Orthorhombic SrLa2Ir6Si6 from first principles

SrLa2Ir6Si6 was built from SrIr2Si2 (I4/mmm; itself a constructed crystal) by replacing 66.7% of the Sr by La in an ordered pattern.

We optimised the atoms and lattice with plane-wave r2SCAN in VASP, keeping the symmetry. We then ran N12 (VASP) on the result. For comparison we relaxed it with PBEsol (VASP) and the machine-learned potential PET-OMAD-S.

Computing times, on virtual CPUs of a shared Intel Xeon server
Method | k-points | One run
r2SCAN (VASP) | 6×6×6 | 3.7 min on 16 CPUs
PBEsol (VASP) | 6×6×6 | 2.5 min on 6 CPUs
N12 (VASP) | 6×6×6 | 10 min on 2 CPUs
PET-OMAD-S | n/a | under 1 s on 1 CPU
One run is the wall time to compute the 15-atom cell from scratch, at fixed geometry with those k-points, plus any analysis of its bands, orbitals and charges, which differs between methods.

N12 is a nonseparable gradient functional of the Minnesota family, fitted to molecules and solids. The density of states is a broadened average over interpolated bands, and can be 20% or more from the value at the Fermi level itself.

data_SrLa2Ir6Si6
_symmetry_space_group_name_H-M 'Fmmm'
_symmetry_Int_Tables_number 69
_cell_length_a 5.847
_cell_length_b 10.349
_cell_length_c 17.536
_cell_angle_alpha 90
_cell_angle_beta 90
_cell_angle_gamma 90
loop_
_atom_site_label
_atom_site_fract_x
_atom_site_fract_y
_atom_site_fract_z
Si1 0 0.1297 0.1666
Si2 0 0.3695 0
La1 0 0 0.3331
Sr1 0 0 0
Ir1 0.25 0.25 0.25
Ir2 0.25 0.25 0.0836

Formation energy (eV/atom): r2SCAN gives −1.079, PBEsol gives −1.019, PET-OMAD-S gives −1.015
Volume per atom (Å³): r2SCAN gives 17.69, PBEsol gives 17.28, PET-OMAD-S gives 17.30
Bulk modulus (GPa): PET-OMAD-S gives 143
Density of states within 0.4 eV of E_F (states/eV per atom): r2SCAN gives 0.32, PBEsol gives 0.35, N12 gives 0.37

It has no band gap in r2SCAN.

At 0 K, PET-OMAD-S finds no imaginary vibration in a supercell of 60 atoms.